Relaxed surfaces of AgAlO2 (R-3m)

Miller indices refer to the conventional cell with roughly a = 2.9 Å, c = 18.3 Å. A slab's termination, or an adsorbate's site, needn't be the most stable one. Unless it was free, the lattice is the bulk crystal's, which may come from another functional.

A (0001) slab (4 Ag, 4 Al and 8 O atoms), relaxed in r2SCAN+rVV10:
16
Lattice="2.87 0 0 0 4.971 0 0 0 26.6329" pbc="T T F"
Ag 0 1.517 7.626
O 0 0.008 9.315
O 1.435 2.457 9.275
Al 0 3.32 10.222
Al 1.435 0.804 10.292
O 0 1.663 11.226
O 1.435 4.116 11.213
Ag 0 1.665 13.322
Ag 1.435 4.135 13.311
O 0 1.684 15.42
O 1.435 4.137 15.406
Al 0 0.025 16.341
Al 1.435 2.48 16.411
O 1.435 0.821 17.318
O 0 3.343 17.358
Ag 1.435 4.283 19.007

A (0001) slab with CO added as an adsorbate (16 Ag, 16 Al, 1 C and 33 O atoms), relaxed in r2SCAN+rVV10 with the first 36 atoms held:
66
Lattice="5.74 4.971 0 -5.74 4.971 0 0 0 26.6329" pbc="T T F"
Ag 0 1.517 6.376
Ag -2.87 6.488 6.376
Ag 0 6.488 6.376
Ag 2.87 6.488 6.376
O -1.435 2.457 8.025
O 1.435 2.457 8.025
O -1.435 7.428 8.025
O 1.435 7.428 8.025
O 0 0.008 8.065
O -2.87 4.979 8.065
O 0 4.979 8.065
O 2.87 4.979 8.065
Al -2.87 3.32 8.972
Al 0 3.32 8.972
Al 2.87 3.32 8.972
Al -4.305 5.775 9.042
Al -1.435 5.775 9.042
Al 1.435 5.775 9.042
Al 4.305 5.775 9.042
Al 0 8.291 8.972
O 0 1.663 9.976
O -4.305 4.116 9.963
O -1.435 4.116 9.963
O 1.435 4.116 9.963
O 4.305 4.116 9.963
O -2.87 6.634 9.976
O 0 6.634 9.976
O 2.87 6.634 9.976
Ag 0 1.665 12.072
Ag -4.305 4.135 12.061
Ag -1.435 4.135 12.061
Ag 1.435 4.135 12.061
Ag 4.305 4.135 12.061
Ag -2.87 6.636 12.072
Ag 0 6.636 12.072
Ag 2.87 6.636 12.072
O -1.404 4.112 14.135
O 4.274 4.112 14.135
O 1.435 4.178 14.148
O 0.053 1.637 14.221
O -4.305 4.202 14.221
O -2.923 6.608 14.221
O -0.002 6.652 14.178
O 2.872 6.652 14.178
Al -2.786 4.927 15.045
Al 5.656 4.927 15.045
Al 1.435 2.58 15.105
Al 0.006 5.004 15.128
Al 2.864 5.004 15.128
Al -1.419 2.463 15.185
Al -1.451 7.434 15.185
Al 1.435 7.448 15.171
O -2.862 3.337 16.088
O -0.008 3.352 16.081
O 2.878 3.352 16.081
O -1.452 5.772 16.065
O 1.435 5.79 16.116
O 4.322 5.772 16.065
O -0.008 8.308 16.088
O -4.305 5.929 16.329
C -4.305 5.86 17.656
Ag 1.435 4.126 17.811
Ag -1.51 4.322 17.849
Ag 4.38 4.322 17.849
Ag -4.305 3.736 17.99
O 1.435 1.834 18.421

A (0001) slab with CO added as an adsorbate (16 Ag, 16 Al, 1 C and 33 O atoms), relaxed in r2SCAN+rVV10 with the first 36 atoms held:
66
Lattice="5.74 4.971 0 -5.74 4.971 0 0 0 26.6329" pbc="T T F"
Ag 0 1.517 6.376
Ag -2.87 6.488 6.376
Ag 0 6.488 6.376
Ag 2.87 6.488 6.376
O -1.435 2.457 8.025
O 1.435 2.457 8.025
O -1.435 7.428 8.025
O 1.435 7.428 8.025
O 0 0.008 8.065
O -2.87 4.979 8.065
O 0 4.979 8.065
O 2.87 4.979 8.065
Al -2.87 3.32 8.972
Al 0 3.32 8.972
Al 2.87 3.32 8.972
Al -4.305 5.775 9.042
Al -1.435 5.775 9.042
Al 1.435 5.775 9.042
Al 4.305 5.775 9.042
Al 0 8.291 8.972
O 0 1.663 9.976
O -4.305 4.116 9.963
O -1.435 4.116 9.963
O 1.435 4.116 9.963
O 4.305 4.116 9.963
O -2.87 6.634 9.976
O 0 6.634 9.976
O 2.87 6.634 9.976
Ag 0 1.665 12.072
Ag -4.305 4.135 12.061
Ag -1.435 4.135 12.061
Ag 1.435 4.135 12.061
Ag 4.305 4.135 12.061
Ag -2.87 6.636 12.072
Ag 0 6.636 12.072
Ag 2.87 6.636 12.072
O -1.435 4.127 14.148
O 0.001 1.671 14.175
O -4.307 4.119 14.166
O 1.439 4.12 14.165
O 4.305 4.119 14.167
O -2.866 6.639 14.182
O -0.003 6.639 14.183
O 2.87 6.645 14.177
Al -0.001 0.011 15.094
Al -1.434 2.468 15.148
Al -2.874 4.979 15.082
Al 0.005 4.979 15.083
Al 2.872 4.983 15.094
Al 1.432 2.466 15.167
Al -1.435 7.431 15.169
Al 1.438 7.436 15.169
O -2.847 3.346 16.116
O -0.019 3.344 16.111
O 2.869 3.323 16.121
O -1.436 5.746 16.085
O -4.309 5.78 16.073
O 1.439 5.779 16.074
O 4.306 5.781 16.071
O 0.001 8.294 16.122
Ag -1.441 4.271 17.731
Ag -4.337 4.287 17.768
Ag 1.458 4.28 17.768
Ag 4.301 4.282 17.759
C -1.376 4.111 19.656
O -1.314 3.995 20.786

A (0001) slab (16 Ag, 16 Al and 32 O atoms), relaxed in r2SCAN+rVV10 with the first 36 atoms held:
64
Lattice="5.74 4.971 0 -5.74 4.971 0 0 0 26.6329" pbc="T T F"
Ag 0 1.517 6.376
Ag -2.87 6.488 6.376
Ag 0 6.488 6.376
Ag 2.87 6.488 6.376
O -1.435 2.457 8.025
O 1.435 2.457 8.025
O -1.435 7.428 8.025
O 1.435 7.428 8.025
O 0 0.008 8.065
O -2.87 4.979 8.065
O 0 4.979 8.065
O 2.87 4.979 8.065
Al -2.87 3.32 8.972
Al 0 3.32 8.972
Al 2.87 3.32 8.972
Al -4.305 5.775 9.042
Al -1.435 5.775 9.042
Al 1.435 5.775 9.042
Al 4.305 5.775 9.042
Al 0 8.291 8.972
O 0 1.663 9.976
O -4.305 4.116 9.963
O -1.435 4.116 9.963
O 1.435 4.116 9.963
O 4.305 4.116 9.963
O -2.87 6.634 9.976
O 0 6.634 9.976
O 2.87 6.634 9.976
Ag 0 1.665 12.072
Ag -4.305 4.135 12.061
Ag -1.435 4.135 12.061
Ag 1.435 4.135 12.061
Ag 4.305 4.135 12.061
Ag -2.87 6.636 12.072
Ag 0 6.636 12.072
Ag 2.87 6.636 12.072
O 0 1.667 14.169
O -4.305 4.121 14.156
O -1.435 4.12 14.156
O 1.435 4.12 14.156
O 4.305 4.12 14.156
O -2.87 6.638 14.169
O 0 6.638 14.17
O 2.87 6.638 14.17
Al 0 0.008 15.091
Al -2.87 4.979 15.091
Al 0 4.979 15.091
Al 2.87 4.979 15.091
Al -1.435 2.462 15.161
Al 1.435 2.463 15.16
Al -1.435 7.433 15.161
Al 1.435 7.434 15.162
O -2.871 3.326 16.107
O 0 3.326 16.107
O 2.87 3.326 16.107
O -4.305 5.775 16.066
O -1.435 5.774 16.067
O 1.435 5.774 16.067
O 4.305 5.774 16.067
O 0.001 8.297 16.107
Ag -4.305 4.272 17.759
Ag -1.437 4.262 17.756
Ag 1.435 4.261 17.756
Ag 4.307 4.262 17.756

A (0001) slab (16 Ag, 16 Al and 32 O atoms), relaxed in HSE06+D4 with the first 36 atoms held:
64
Lattice="5.74 4.971 0 -5.74 4.971 0 0 0 26.6329" pbc="T T F"
Ag 0 1.517 6.376
Ag -2.87 6.488 6.376
Ag 0 6.488 6.376
Ag 2.87 6.488 6.376
O -1.435 2.457 8.025
O 1.435 2.457 8.025
O -1.435 7.428 8.025
O 1.435 7.428 8.025
O 0 0.008 8.065
O -2.87 4.979 8.065
O 0 4.979 8.065
O 2.87 4.979 8.065
Al -2.87 3.32 8.972
Al 0 3.32 8.972
Al 2.87 3.32 8.972
Al -4.305 5.775 9.042
Al -1.435 5.775 9.042
Al 1.435 5.775 9.042
Al 4.305 5.775 9.042
Al 0 8.291 8.972
O 0 1.663 9.976
O -4.305 4.116 9.963
O -1.435 4.116 9.963
O 1.435 4.116 9.963
O 4.305 4.116 9.963
O -2.87 6.634 9.976
O 0 6.634 9.976
O 2.87 6.634 9.976
Ag 0 1.665 12.072
Ag -4.305 4.135 12.061
Ag -1.435 4.135 12.061
Ag 1.435 4.135 12.061
Ag 4.305 4.135 12.061
Ag -2.87 6.636 12.072
Ag 0 6.636 12.072
Ag 2.87 6.636 12.072
O -4.305 4.135 14.148
O -1.435 4.135 14.148
O 1.435 4.135 14.148
O 4.305 4.135 14.148
O 0 1.682 14.159
O -2.87 6.653 14.159
O 0 6.653 14.159
O 2.87 6.653 14.159
Al 0 0.025 15.07
Al -1.435 2.476 15.137
Al 1.435 2.476 15.137
Al -2.87 4.996 15.07
Al 0 4.996 15.07
Al 2.87 4.996 15.07
Al -1.435 7.447 15.137
Al 1.435 7.447 15.137
O -2.87 3.339 16.091
O 0 3.339 16.091
O 2.87 3.339 16.091
O -4.305 5.792 16.051
O -1.435 5.792 16.051
O 1.435 5.792 16.051
O 4.305 5.792 16.051
O 0 8.31 16.091
Ag -4.305 4.275 17.702
Ag -1.435 4.275 17.702
Ag 1.435 4.275 17.702
Ag 4.305 4.275 17.702

A (0001) slab with CO added as an adsorbate (16 Ag, 16 Al, 1 C and 33 O atoms), relaxed in HSE06+D4 with the first 36 atoms held:
66
Lattice="5.74 4.971 0 -5.74 4.971 0 0 0 26.6329" pbc="T T F"
Ag 0 1.517 6.376
Ag -2.87 6.488 6.376
Ag 0 6.488 6.376
Ag 2.87 6.488 6.376
O -1.435 2.457 8.025
O 1.435 2.457 8.025
O -1.435 7.428 8.025
O 1.435 7.428 8.025
O 0 0.008 8.065
O -2.87 4.979 8.065
O 0 4.979 8.065
O 2.87 4.979 8.065
Al -2.87 3.32 8.972
Al 0 3.32 8.972
Al 2.87 3.32 8.972
Al -4.305 5.775 9.042
Al -1.435 5.775 9.042
Al 1.435 5.775 9.042
Al 4.305 5.775 9.042
Al 0 8.291 8.972
O 0 1.663 9.976
O -4.305 4.116 9.963
O -1.435 4.116 9.963
O 1.435 4.116 9.963
O 4.305 4.116 9.963
O -2.87 6.634 9.976
O 0 6.634 9.976
O 2.87 6.634 9.976
Ag 0 1.665 12.072
Ag -4.305 4.135 12.061
Ag -1.435 4.135 12.061
Ag 1.435 4.135 12.061
Ag 4.305 4.135 12.061
Ag -2.87 6.636 12.072
Ag 0 6.636 12.072
Ag 2.87 6.636 12.072
O -1.405 4.114 14.115
O 4.275 4.114 14.115
O 1.435 4.174 14.13
O 0.056 1.636 14.2
O -4.305 4.204 14.201
O -2.926 6.607 14.2
O -0.002 6.651 14.155
O 2.872 6.651 14.155
Al -2.786 4.928 15.024
Al 5.656 4.928 15.024
Al 1.435 2.578 15.089
Al 0.007 5.005 15.103
Al 2.863 5.005 15.103
Al 1.435 7.447 15.144
Al -1.418 2.464 15.157
Al -1.452 7.435 15.157
O -1.451 5.775 16.032
O 4.321 5.775 16.032
O -2.86 3.334 16.055
O -0.012 3.354 16.052
O 2.882 3.354 16.052
O 1.435 5.79 16.086
O -0.01 8.305 16.055
O -4.305 5.923 16.305
C -4.305 5.833 17.626
Ag 1.435 4.111 17.768
Ag -1.526 4.344 17.803
Ag 4.396 4.344 17.803
Ag 1.435 8.663 17.955
O 1.435 1.805 18.389
